Relaxed structures from a DFT study of a free-standing (101) film of 8 cation layers cut from polar orthorhombic (Pca21) HfO2; polar axis c, with 1 × (O replaced by 2 Cl) on each face per 36 Å² cell, faces named by its polarization as cut

They can include metastable forms, forms that only their symmetry keeps from distorting, and reference structures, such as a clean host or a free molecule. Many lattices were held, and may come from another functional. Learned potentials proposed many of the starting structures, and made any amorphous part.

A film (4 Cl, 16 Hf and 30 O atoms), relaxed in r2SCAN+rVV10:
50
Lattice="5.0147 0 0 0 7.2581 0 0 0 31.7" pbc="T T F"
Cl 1.728 4.246 7.02
Cl 1.585 0.309 7.136
O 4.835 2.461 9.125
Hf 1.12 4.067 9.24
Hf 0.953 0.719 9.341
O 2.213 2.256 9.521
O 0.199 5.956 9.582
O 2.783 4.536 10.314
Hf 3.649 2.57 10.827
O 2.284 0.047 10.965
O 4.776 0.804 11.148
Hf 3.92 5.984 11.193
O 0.058 4.006 11.386
O 2.327 2.485 12.373
Hf 1.309 0.617 12.703
O 2.708 5.359 12.93
O 0.141 6.145 12.934
Hf 1.155 4.018 13.15
O 0.109 2.107 13.491
O 2.683 0.486 14.187
Hf 3.682 5.876 14.657
O 2.445 3.546 14.892
O 0.004 4.331 14.863
Hf 3.822 2.012 15.03
O 4.871 0.116 15.44
O 2.38 5.823 16.204
Hf 1.314 3.916 16.585
O 4.939 2.402 16.727
O 2.5 1.618 16.752
Hf 1.177 0.064 16.974
O 0.18 5.452 17.423
O 2.602 3.821 18.135
Hf 3.657 1.925 18.477
O 0.205 0.593 18.695
O 2.65 7.074 18.694
Hf 3.801 5.32 18.883
O 4.835 3.455 19.24
O 2.567 1.948 20.257
Hf 1.401 7.225 20.443
O 2.286 5.154 20.463
O 4.791 5.877 20.604
Hf 1.146 3.393 20.797
O 0.283 1.407 21.338
O 2.718 7.252 22.037
O 4.688 3.666 22.063
Hf 3.5 5.273 22.237
Hf 3.609 1.896 22.388
O 2.326 3.543 22.501
Cl 0.027 6.028 23.894
Cl 3.968 1.839 24.68

A film (4 Cl, 16 Hf and 30 O atoms), relaxed in r2SCAN+rVV10:
50
Lattice="5.0147 0 0 0 7.2581 0 0 0 31.2" pbc="T T F"
Cl 1.601 0.579 6.996
Cl 4.555 3.032 8.393
O 2.731 5.709 9.134
Hf 1.48 0.144 9.309
O 0.317 5.702 9.384
Hf 1.544 4.1 9.528
O 2.164 2.096 9.822
O 4.71 0.61 10.319
Hf 3.964 5.862 10.833
Hf 3.866 2.269 11.024
O 0.201 3.891 11.172
O 2.713 4.196 11.253
O 2.283 7.072 11.262
O 2.678 2.032 12.69
O 4.706 6.357 12.693
O 0.164 1.857 12.823
Hf 1.409 3.717 12.947
Hf 1.44 0.203 13.066
O 2.133 5.518 13.572
O 4.619 4.016 14
Hf 3.943 2.067 14.522
Hf 3.948 5.827 14.629
O 2.692 0.395 14.777
O 0.182 0.268 14.91
O 2.106 3.118 14.857
O 4.614 2.636 16.344
O 2.69 5.486 16.292
O 0.185 5.359 16.423
Hf 1.441 7.186 16.572
Hf 1.435 3.687 16.678
O 2.113 1.738 17.2
O 4.639 0.236 17.626
Hf 3.948 5.551 18.135
Hf 3.917 2.038 18.253
O 2.671 3.896 18.377
O 0.17 3.723 18.512
O 2.198 6.654 18.508
O 0.206 1.559 19.946
O 4.788 5.943 19.939
O 2.71 1.863 20.031
Hf 1.359 3.485 20.176
Hf 1.456 7.15 20.368
O 2.203 5.144 20.88
O 4.672 3.659 21.376
Hf 4.051 1.654 21.674
O 2.825 0.053 21.817
Hf 3.987 5.61 21.892
O 0.224 0.046 22.067
Cl 2.052 2.724 22.812
Cl 4.116 5.173 24.204
